Relaxed structures from a DFT study of a neutral Al atom on Si's site in clean Si(001)-2×1, with its top two layers of Ge

They can include metastable forms and reference structures, such as a clean host or a free molecule. Learned potentials proposed many of the starting structures, and made any amorphous part.

A slab (AlGe32H32Si191, net moment 1 μB), relaxed in r2SCAN+rVV10 with the first 64 atoms held:
256
Lattice="15.3748 0 0 0 15.3748 0 0 0 32.5" pbc="T T F"
H 1.133 1.922 6
H 2.711 1.922 6
H 4.977 1.922 6
H 6.554 1.922 6
H 8.82 1.922 6
H 10.398 1.922 6
H 12.664 1.922 6
H 14.242 1.922 6
H 1.133 5.766 6
H 2.711 5.766 6
H 4.977 5.766 6
H 6.554 5.766 6
H 8.82 5.766 6
H 10.398 5.766 6
H 12.664 5.766 6
H 14.242 5.766 6
H 1.133 9.609 6
H 2.711 9.609 6
H 4.977 9.609 6
H 6.554 9.609 6
H 8.82 9.609 6
H 10.398 9.609 6
H 12.664 9.609 6
H 14.242 9.609 6
H 1.133 13.453 6
H 2.711 13.453 6
H 4.977 13.453 6
H 6.554 13.453 6
H 8.82 13.453 6
H 10.398 13.453 6
H 12.664 13.453 6
H 14.242 13.453 6
Si 0 1.922 6.968
Si 3.844 1.922 6.968
Si 7.687 1.922 6.968
Si 11.531 1.922 6.968
Si 0 5.766 6.968
Si 3.844 5.766 6.968
Si 7.687 5.766 6.968
Si 11.531 5.766 6.968
Si 0 9.609 6.968
Si 3.844 9.609 6.968
Si 7.687 9.609 6.968
Si 11.531 9.609 6.968
Si 0 13.453 6.968
Si 3.844 13.453 6.968
Si 7.687 13.453 6.968
Si 11.531 13.453 6.968
Si 0 0 8.327
Si 3.844 0 8.327
Si 7.687 0 8.327
Si 11.531 0 8.327
Si 0 3.844 8.327
Si 3.844 3.844 8.327
Si 7.687 3.844 8.327
Si 11.531 3.844 8.327
Si 0 7.687 8.327
Si 3.844 7.687 8.327
Si 7.687 7.687 8.327
Si 11.531 7.687 8.327
Si 0 11.531 8.327
Si 3.844 11.531 8.327
Si 7.687 11.531 8.327
Si 11.531 11.531 8.327
Si 1.922 0 9.68
Si 5.766 0 9.687
Si 9.609 0 9.682
Si 13.453 0 9.687
Si 1.922 3.844 9.682
Si 5.765 3.844 9.687
Si 9.609 3.844 9.682
Si 13.453 3.844 9.687
Si 1.922 7.688 9.681
Si 5.766 7.687 9.687
Si 9.609 7.687 9.682
Si 13.453 7.687 9.687
Si 1.922 11.531 9.682
Si 5.766 11.531 9.687
Si 9.609 11.531 9.682
Si 13.453 11.531 9.687
Si 1.923 1.921 11.036
Si 5.767 1.922 11.048
Si 9.609 1.922 11.039
Si 13.452 1.922 11.047
Si 1.922 5.766 11.037
Si 5.766 5.766 11.048
Si 9.609 5.766 11.039
Si 13.452 5.766 11.047
Si 1.922 9.608 11.037
Si 5.766 9.609 11.047
Si 9.609 9.609 11.039
Si 13.452 9.609 11.047
Si 1.923 13.454 11.036
Si 5.767 13.453 11.048
Si 9.609 13.453 11.039
Si 13.452 13.453 11.048
Si 0.006 1.92 12.398
Si 3.839 1.921 12.4
Si 7.693 1.923 12.404
Si 11.525 1.923 12.403
Si 0.005 5.766 12.4
Si 3.838 5.768 12.4
Si 7.693 5.766 12.403
Si 11.525 5.767 12.402
Si 0.005 9.608 12.4
Si 3.838 9.608 12.4
Si 7.693 9.607 12.403
Si 11.526 9.608 12.402
Si 0.007 13.454 12.399
Si 3.838 13.454 12.4
Si 7.694 13.451 12.404
Si 11.524 13.452 12.403
Si 0.004 0 13.76
Si 3.833 0 13.76
Si 7.692 0 13.761
Si 11.518 0.001 13.761
Si 0.014 3.841 13.755
Si 3.837 3.845 13.756
Si 7.699 3.846 13.763
Si 11.523 3.846 13.761
Si 0.006 7.687 13.76
Si 3.836 7.688 13.762
Si 7.694 7.687 13.764
Si 11.519 7.688 13.763
Si 0.014 11.533 13.755
Si 3.837 11.531 13.755
Si 7.7 11.528 13.763
Si 11.523 11.529 13.761
Si 1.917 0 15.136
Si 5.762 0 15.103
Si 9.604 0 15.139
Si 13.448 0.001 15.103
Si 1.926 3.844 15.133
Si 5.765 3.848 15.098
Si 13.46 3.841 15.094
Si 9.613 3.853 15.143
Si 1.919 7.687 15.136
Si 5.764 7.687 15.107
Si 9.607 7.687 15.143
Si 13.451 7.687 15.102
Si 1.927 11.529 15.133
Si 5.765 11.527 15.098
Si 9.613 11.522 15.143
Si 13.46 11.533 15.094
Si 5.76 1.928 16.448
Si 13.457 5.758 16.447
Si 13.457 9.617 16.447
Si 5.76 13.447 16.447
Si 1.92 1.923 16.501
Si 9.605 1.926 16.502
Si 13.448 1.925 16.453
Si 1.928 5.764 16.501
Si 5.772 5.764 16.458
Si 9.611 5.772 16.519
Si 1.928 9.609 16.501
Si 5.771 9.611 16.456
Si 9.61 9.602 16.518
Si 9.605 13.449 16.501
Si 1.92 13.45 16.499
Si 13.449 13.451 16.451
Si 3.866 1.92 17.836
Si 7.654 1.938 17.831
Si 11.551 1.926 17.839
Si 15.346 1.926 17.834
Si 3.873 5.769 17.839
Si 11.572 5.779 17.837
Si 15.354 5.762 17.831
Si 3.873 9.601 17.839
Si 11.572 9.596 17.836
Si 15.354 9.61 17.831
Si 7.654 13.44 17.83
Si 15.346 13.447 17.833
Si 3.865 13.451 17.834
Si 11.552 13.45 17.836
Si 7.66 5.784 17.853
Si 7.658 9.593 17.851
Si 7.635 0.002 19.16
Si 11.567 0 19.196
Si 15.342 -0.001 19.184
Si 3.869 3.844 19.191
Si 15.323 3.846 19.2
Si 7.634 3.856 19.204
Si 11.549 3.854 19.195
Si 0.01 7.686 19.186
Si 3.902 7.684 19.211
Si 7.663 7.69 19.231
Si 11.644 7.688 19.201
Si 3.868 11.527 19.19
Si 7.632 11.522 19.201
Si 11.55 11.523 19.192
Si 15.322 11.527 19.199
Si 3.886 15.372 19.196
Si 9.582 0.005 20.439
Si 1.91 3.841 20.475
Si 9.593 3.833 20.487
Si 1.949 7.684 20.476
Si 1.91 11.529 20.475
Si 9.592 11.553 20.481
Si 1.923 15.372 20.472
Si 13.465 -0.001 20.621
Si 5.741 3.844 20.636
Si 13.426 3.842 20.629
Si 5.785 7.684 20.638
Al 9.682 7.69 20.587
Si 13.522 7.685 20.611
Si 5.74 11.527 20.634
Si 13.426 11.531 20.626
Si 5.778 15.373 20.623
Si 1.914 1.918 21.807
Si 9.592 1.899 21.778
Si 1.928 5.762 21.81
Si 1.926 9.606 21.808
Si 1.912 13.451 21.806
Si 9.588 13.485 21.778
Si 9.603 5.651 21.947
Si 9.602 9.74 21.94
Si 5.76 1.917 22.006
Si 13.445 1.918 22.01
Si 5.772 5.762 22.024
Si 13.474 5.77 22.009
Si 5.768 9.607 22.019
Si 13.476 9.603 22.003
Si 5.757 13.452 22.006
Si 13.444 13.453 22.009
Ge 3.781 1.787 23.348
Ge 11.439 1.791 23.299
Ge 7.74 2.051 23.345
Ge 0.047 13.316 23.349
Ge 7.734 13.307 23.347
Ge 3.779 13.589 23.348
Ge 11.435 13.581 23.295
Ge 0.047 2.057 23.35
Ge 0.069 5.626 23.355
Ge 3.791 5.898 23.358
Ge 11.534 5.911 23.408
Ge 3.788 9.479 23.356
Ge 11.535 9.452 23.396
Ge 0.066 9.748 23.356
Ge 7.694 9.774 23.438
Ge 7.693 5.574 23.451
Ge 0.974 -0.001 24.191
Ge 2.867 3.844 24.197
Ge 10.553 3.879 24.239
Ge 0.991 7.687 24.195
Ge 8.63 7.675 24.172
Ge 2.864 11.534 24.196
Ge 10.545 11.484 24.222
Ge 8.656 15.365 24.181
Ge 3.335 0.001 25.041
Ge 0.503 3.838 25.049
Ge 3.348 7.69 25.045
Ge 11.018 15.37 25.041
Ge 8.166 3.777 25.123
Ge 10.981 7.687 25.081
Ge 0.5 11.535 25.05
Ge 8.163 11.57 25.111

A slab (AlGe32H32Si191, net moment 1 μB), relaxed in r2SCAN+rVV10 with the first 64 atoms held:
256
Lattice="15.3748 0 0 0 15.3748 0 0 0 32.5" pbc="T T F"
H 1.133 1.922 6
H 2.711 1.922 6
H 4.977 1.922 6
H 6.554 1.922 6
H 8.82 1.922 6
H 10.398 1.922 6
H 12.664 1.922 6
H 14.242 1.922 6
H 1.133 5.766 6
H 2.711 5.766 6
H 4.977 5.766 6
H 6.554 5.766 6
H 8.82 5.766 6
H 10.398 5.766 6
H 12.664 5.766 6
H 14.242 5.766 6
H 1.133 9.609 6
H 2.711 9.609 6
H 4.977 9.609 6
H 6.554 9.609 6
H 8.82 9.609 6
H 10.398 9.609 6
H 12.664 9.609 6
H 14.242 9.609 6
H 1.133 13.453 6
H 2.711 13.453 6
H 4.977 13.453 6
H 6.554 13.453 6
H 8.82 13.453 6
H 10.398 13.453 6
H 12.664 13.453 6
H 14.242 13.453 6
Si 0 1.922 6.968
Si 3.844 1.922 6.968
Si 7.687 1.922 6.968
Si 11.531 1.922 6.968
Si 0 5.766 6.968
Si 3.844 5.766 6.968
Si 7.687 5.766 6.968
Si 11.531 5.766 6.968
Si 0 9.609 6.968
Si 3.844 9.609 6.968
Si 7.687 9.609 6.968
Si 11.531 9.609 6.968
Si 0 13.453 6.968
Si 3.844 13.453 6.968
Si 7.687 13.453 6.968
Si 11.531 13.453 6.968
Si 0 0 8.327
Si 3.844 0 8.327
Si 7.687 0 8.327
Si 11.531 0 8.327
Si 0 3.844 8.327
Si 3.844 3.844 8.327
Si 7.687 3.844 8.327
Si 11.531 3.844 8.327
Si 0 7.687 8.327
Si 3.844 7.687 8.327
Si 7.687 7.687 8.327
Si 11.531 7.687 8.327
Si 0 11.531 8.327
Si 3.844 11.531 8.327
Si 7.687 11.531 8.327
Si 11.531 11.531 8.327
Si 1.921 0 9.68
Si 5.766 0 9.687
Si 9.609 0 9.682
Si 13.452 0 9.687
Si 1.922 3.844 9.682
Si 5.766 3.844 9.687
Si 9.609 3.844 9.682
Si 13.453 3.844 9.687
Si 1.922 7.687 9.681
Si 5.766 7.688 9.687
Si 9.609 7.688 9.682
Si 13.453 7.688 9.687
Si 1.922 11.531 9.682
Si 5.766 11.531 9.687
Si 9.609 11.531 9.682
Si 13.453 11.531 9.687
Si 1.921 1.92 11.036
Si 5.767 1.922 11.048
Si 9.61 1.922 11.039
Si 13.452 1.922 11.048
Si 1.922 5.766 11.037
Si 5.766 5.766 11.047
Si 9.61 5.766 11.039
Si 13.452 5.766 11.047
Si 1.922 9.608 11.037
Si 5.766 9.609 11.047
Si 9.61 9.609 11.039
Si 13.452 9.609 11.048
Si 1.921 13.454 11.036
Si 5.767 13.453 11.047
Si 9.61 13.453 11.039
Si 13.452 13.453 11.048
Si 0.005 1.921 12.4
Si 3.837 1.92 12.399
Si 7.694 1.923 12.403
Si 11.525 1.924 12.404
Si 0.005 5.767 12.4
Si 3.839 5.767 12.4
Si 7.693 5.767 12.402
Si 11.526 5.768 12.403
Si 0.006 9.607 12.4
Si 3.839 9.609 12.4
Si 7.693 9.608 12.402
Si 11.525 9.609 12.403
Si 0.005 13.453 12.4
Si 3.838 13.455 12.398
Si 7.694 13.452 12.403
Si 11.525 13.452 12.404
Si 0.011 0 13.761
Si 3.84 0 13.76
Si 7.701 -0.001 13.761
Si 11.526 0 13.761
Si 0.007 3.844 13.755
Si 3.829 3.842 13.755
Si 7.695 3.845 13.761
Si 11.519 3.847 13.763
Si 0.008 7.688 13.762
Si 3.838 7.688 13.76
Si 7.699 7.687 13.763
Si 11.524 7.688 13.764
Si 0.006 11.53 13.756
Si 3.83 11.534 13.755
Si 7.695 11.529 13.761
Si 11.519 11.529 13.763
Si 1.927 0.001 15.136
Si 5.771 -0.001 15.103
Si 9.614 -0.001 15.139
Si 13.457 -0.001 15.103
Si 1.917 3.846 15.133
Si 5.758 3.841 15.093
Si 13.454 3.848 15.097
Si 9.606 3.853 15.143
Si 1.925 7.689 15.136
Si 5.768 7.687 15.102
Si 9.612 7.688 15.143
Si 13.455 7.688 15.107
Si 1.918 11.532 15.133
Si 5.759 11.533 15.094
Si 9.606 11.522 15.143
Si 13.453 11.526 15.099
Si 13.459 1.927 16.447
Si 5.761 5.758 16.446
Si 5.761 9.616 16.447
Si 13.459 13.447 16.448
Si 1.924 1.925 16.499
Si 5.769 1.923 16.451
Si 9.614 1.925 16.501
Si 1.916 5.767 16.502
Si 9.609 5.772 16.518
Si 13.448 5.764 16.456
Si 1.916 9.612 16.501
Si 9.608 9.602 16.519
Si 13.446 9.611 16.459
Si 5.771 13.45 16.454
Si 9.614 13.448 16.502
Si 1.924 13.453 16.501
Si 3.872 1.928 17.832
Si 7.666 1.923 17.835
Si 11.565 1.934 17.829
Si 15.354 1.925 17.834
Si 3.865 5.766 17.831
Si 7.647 5.778 17.837
Si 15.345 5.776 17.839
Si 3.864 9.614 17.831
Si 7.646 9.596 17.836
Si 15.346 9.608 17.839
Si 3.873 13.449 17.834
Si 7.668 13.447 17.84
Si 11.565 13.436 17.832
Si 15.353 13.456 17.836
Si 11.561 5.782 17.851
Si 11.558 9.591 17.854
Si 3.877 0.002 19.184
Si 7.652 -0.001 19.196
Si 15.333 0.005 19.196
Si 3.896 3.848 19.197
Si 7.669 3.849 19.19
Si 15.352 3.85 19.189
Si 11.588 3.852 19.2
Si 3.834 7.691 19.186
Si 7.575 7.686 19.201
Si 11.556 7.683 19.232
Si 15.317 7.693 19.211
Si 3.896 11.53 19.201
Si 7.67 11.518 19.196
Si 11.584 11.519 19.206
Si 15.349 11.533 19.192
Si 11.584 15.373 19.16
Si 9.637 15.367 20.44
Si 1.921 0.003 20.472
Si 1.935 3.848 20.474
Si 9.627 3.815 20.478
Si 1.896 7.692 20.476
Si 1.934 11.535 20.476
Si 9.625 11.535 20.49
Si 5.754 0.001 20.621
Si 13.44 0.004 20.623
Si 5.792 3.844 20.625
Si 13.479 3.851 20.633
Si 5.697 7.692 20.611
Al 9.537 7.682 20.587
Si 13.434 7.695 20.638
Si 5.793 11.533 20.63
Si 13.478 11.534 20.637
Si 1.933 1.925 21.806
Si 9.633 1.886 21.78
Si 1.919 5.77 21.809
Si 1.916 9.614 21.81
Si 1.929 13.458 21.808
Si 9.624 13.472 21.778
Si 9.617 5.627 21.936
Si 5.775 1.923 22.008
Si 13.463 1.926 22.006
Si 5.742 5.773 21.999
Si 13.454 5.772 22.017
Si 5.745 9.606 22.011
Si 13.445 9.617 22.027
Si 9.617 9.716 21.952
Si 5.774 13.457 22.01
Si 13.457 13.462 22.007
Ge 0.066 1.788 23.347
Ge 7.784 1.797 23.294
Ge 3.798 2.059 23.349
Ge 11.475 13.335 23.342
Ge 0.062 13.59 23.348
Ge 7.779 13.586 23.301
Ge 11.488 2.078 23.351
Ge 3.779 5.628 23.356
Ge 11.524 5.618 23.429
Ge 0.057 5.899 23.356
Ge 7.684 5.93 23.39
Ge 0.053 9.479 23.358
Ge 7.686 9.469 23.411
Ge 3.775 9.749 23.355
Ge 3.797 13.319 23.35
Ge 11.527 9.817 23.46
Ge 2.871 0.002 24.19
Ge 10.562 0.024 24.182
Ge 0.982 3.843 24.195
Ge 8.676 3.897 24.211
Ge 2.855 7.688 24.195
Ge 10.588 7.716 24.172
Ge 0.977 11.533 24.197
Ge 8.666 11.502 24.247
Ge 0.509 0.002 25.04
Ge 8.201 0.01 25.043
Ge 0.497 7.687 25.045
Ge 3.341 11.537 25.049
Ge 3.346 3.84 25.05
Ge 11.056 3.823 25.105
Ge 8.238 7.687 25.082
Ge 11.053 11.615 25.129

A slab (AlGe32H32Si191, net moment 0.8 μB), relaxed in r2SCAN+rVV10 with the first 64 atoms held:
256
Lattice="15.3748 0 0 0 15.3748 0 0 0 32.5" pbc="T T F"
H 1.133 1.922 6
H 2.711 1.922 6
H 4.977 1.922 6
H 6.554 1.922 6
H 8.82 1.922 6
H 10.398 1.922 6
H 12.664 1.922 6
H 14.242 1.922 6
H 1.133 5.766 6
H 2.711 5.766 6
H 4.977 5.766 6
H 6.554 5.766 6
H 8.82 5.766 6
H 10.398 5.766 6
H 12.664 5.766 6
H 14.242 5.766 6
H 1.133 9.609 6
H 2.711 9.609 6
H 4.977 9.609 6
H 6.554 9.609 6
H 8.82 9.609 6
H 10.398 9.609 6
H 12.664 9.609 6
H 14.242 9.609 6
H 1.133 13.453 6
H 2.711 13.453 6
H 4.977 13.453 6
H 6.554 13.453 6
H 8.82 13.453 6
H 10.398 13.453 6
H 12.664 13.453 6
H 14.242 13.453 6
Si 0 1.922 6.968
Si 3.844 1.922 6.968
Si 7.687 1.922 6.968
Si 11.531 1.922 6.968
Si 0 5.766 6.968
Si 3.844 5.766 6.968
Si 7.687 5.766 6.968
Si 11.531 5.766 6.968
Si 0 9.609 6.968
Si 3.844 9.609 6.968
Si 7.687 9.609 6.968
Si 11.531 9.609 6.968
Si 0 13.453 6.968
Si 3.844 13.453 6.968
Si 7.687 13.453 6.968
Si 11.531 13.453 6.968
Si 0 0 8.327
Si 3.844 0 8.327
Si 7.687 0 8.327
Si 11.531 0 8.327
Si 0 3.844 8.327
Si 3.844 3.844 8.327
Si 7.687 3.844 8.327
Si 11.531 3.844 8.327
Si 0 7.687 8.327
Si 3.844 7.687 8.327
Si 7.687 7.687 8.327
Si 11.531 7.687 8.327
Si 0 11.531 8.327
Si 3.844 11.531 8.327
Si 7.687 11.531 8.327
Si 11.531 11.531 8.327
Si 5.766 0 9.688
Si 9.609 0.001 9.683
Si 1.921 3.843 9.682
Si 5.765 3.844 9.688
Si 9.609 3.844 9.683
Si 13.453 3.844 9.687
Si 1.922 7.687 9.682
Si 5.766 7.687 9.688
Si 9.609 7.687 9.683
Si 13.454 7.687 9.687
Si 1.92 11.533 9.68
Si 5.766 11.531 9.688
Si 9.609 11.531 9.683
Si 13.454 11.534 9.685
Si 1.921 15.372 9.68
Si 13.454 15.372 9.685
Si 1.918 1.918 11.034
Si 5.766 1.922 11.048
Si 9.608 1.922 11.04
Si 13.457 1.918 11.042
Si 1.922 5.765 11.039
Si 5.766 5.766 11.049
Si 9.609 5.766 11.041
Si 13.453 5.766 11.048
Si 1.918 9.613 11.033
Si 5.766 9.609 11.048
Si 9.609 9.61 11.04
Si 13.457 9.613 11.042
Si 1.922 13.453 11.04
Si 5.766 13.453 11.049
Si 9.608 13.453 11.04
Si 13.452 13.453 11.049
Si 0.005 1.921 12.402
Si 3.833 1.916 12.393
Si 7.692 1.928 12.407
Si 11.532 1.917 12.394
Si 0.006 5.765 12.403
Si 3.838 5.766 12.403
Si 7.693 5.765 12.406
Si 11.527 5.766 12.403
Si 0.005 9.609 12.402
Si 3.833 9.615 12.393
Si 7.693 9.604 12.406
Si 11.533 9.615 12.393
Si 0.005 13.452 12.403
Si 3.839 13.453 12.404
Si 7.692 13.453 12.405
Si 11.524 13.454 12.405
Si 3.832 3.833 13.749
Si 11.532 3.833 13.749
Si 3.826 7.699 13.75
Si 0.004 -0.001 13.762
Si 3.832 0.001 13.761
Si 7.692 0.002 13.762
Si 11.519 0.001 13.762
Si 0.011 3.842 13.762
Si 7.698 3.847 13.771
Si 0.006 7.687 13.762
Si 7.694 7.684 13.77
Si 11.527 7.699 13.75
Si 0.01 11.53 13.762
Si 3.838 11.531 13.761
Si 7.697 11.529 13.763
Si 11.525 11.531 13.761
Si 1.918 0 15.137
Si 5.762 0.004 15.106
Si 9.603 0.005 15.141
Si 13.448 0 15.105
Si 1.926 3.845 15.137
Si 5.752 3.849 15.095
Si 9.63 3.849 15.128
Si 13.455 3.845 15.103
Si 1.92 7.685 15.137
Si 5.747 7.685 15.093
Si 9.623 7.683 15.128
Si 13.45 7.685 15.104
Si 1.926 11.53 15.138
Si 5.768 11.528 15.107
Si 9.612 11.526 15.141
Si 13.455 11.53 15.104
Si 5.719 5.769 16.429
Si 1.92 1.923 16.503
Si 5.765 1.93 16.455
Si 9.603 1.93 16.505
Si 13.45 1.923 16.455
Si 1.912 5.765 16.51
Si 9.66 5.766 16.478
Si 13.467 5.764 16.462
Si 1.922 9.607 16.503
Si 5.768 9.603 16.456
Si 9.605 9.602 16.505
Si 13.452 9.607 16.455
Si 1.921 13.453 16.503
Si 5.766 13.454 16.455
Si 9.608 13.453 16.502
Si 13.452 13.452 16.457
Si 3.867 1.923 17.837
Si 7.657 1.916 17.848
Si 11.551 1.921 17.838
Si 15.348 1.925 17.837
Si 3.857 5.769 17.826
Al 7.668 5.763 17.848
Si 11.572 5.765 17.826
Si 15.353 5.761 17.841
Si 3.87 9.604 17.838
Si 11.554 9.602 17.837
Si 15.35 9.609 17.837
Si 15.35 13.449 17.84
Si 3.868 13.457 17.838
Si 7.663 13.451 17.84
Si 11.553 13.453 17.839
Si 7.661 9.623 17.85
Si 3.892 0.003 19.203
Si 11.581 0 19.2
Si 15.348 0.002 19.191
Si 3.868 3.848 19.191
Si 11.543 3.844 19.195
Si 15.318 3.841 19.206
Si 3.9 7.685 19.205
Si 7.663 7.749 19.247
Si 11.58 7.682 19.2
Si 15.351 7.687 19.194
Si 3.867 11.531 19.19
Si 7.634 11.541 19.205
Si 11.553 11.526 19.19
Si 15.321 11.527 19.203
Si 7.66 15.368 19.192
Si 7.62 3.787 19.255
Si 1.93 0.004 20.479
Si 9.619 0.006 20.477
Si 1.91 3.843 20.477
Si 9.587 3.822 20.496
Si 1.936 7.692 20.479
Si 9.63 7.709 20.498
Si 1.911 11.532 20.478
Si 9.598 11.528 20.48
Si 5.785 0.001 20.634
Si 13.42 3.837 20.633
Si 13.473 7.684 20.631
Si 5.738 11.531 20.634
Si 13.426 11.525 20.633
Si 13.473 15.372 20.632
Si 5.73 3.822 20.652
Si 5.785 7.708 20.651
Si 1.922 1.925 21.817
Si 9.628 1.907 21.845
Si 1.918 5.767 21.809
Si 9.605 5.766 21.807
Si 1.925 9.613 21.817
Si 9.634 9.624 21.847
Si 1.916 13.455 21.809
Si 9.609 13.456 21.803
Si 5.748 1.91 22.043
Si 13.447 1.915 22.017
Si 5.762 5.766 22.018
Si 13.447 5.76 22.01
Si 5.751 9.622 22.041
Si 13.453 9.603 22.016
Si 13.446 13.448 22.008
Si 5.761 13.455 22.022
Ge 0.047 13.317 23.35
Ge 7.749 13.313 23.342
Ge 11.467 13.567 23.346
Ge 3.775 1.765 23.38
Ge 11.492 1.758 23.392
Ge 0.053 2.053 23.354
Ge 7.739 2.058 23.365
Ge 0.05 5.628 23.352
Ge 7.743 5.629 23.351
Ge 3.781 5.895 23.353
Ge 11.469 5.881 23.351
Ge 3.78 9.477 23.377
Ge 11.504 9.46 23.4
Ge 0.056 9.741 23.356
Ge 7.744 9.757 23.361
Ge 3.776 13.584 23.354
Ge 8.675 0 24.204
Ge 2.847 3.836 24.204
Ge 10.566 3.822 24.204
Ge 0.971 7.681 24.202
Ge 8.668 7.689 24.196
Ge 2.832 11.533 24.214
Ge 10.578 11.51 24.218
Ge 0.966 15.369 24.207
Ge 0.487 3.841 25.049
Ge 8.2 3.848 25.057
Ge 3.329 7.678 25.062
Ge 11.027 7.656 25.055
Ge 0.472 11.533 25.054
Ge 8.201 11.543 25.063
Ge 11.038 15.335 25.065
Ge 3.318 15.353 25.077
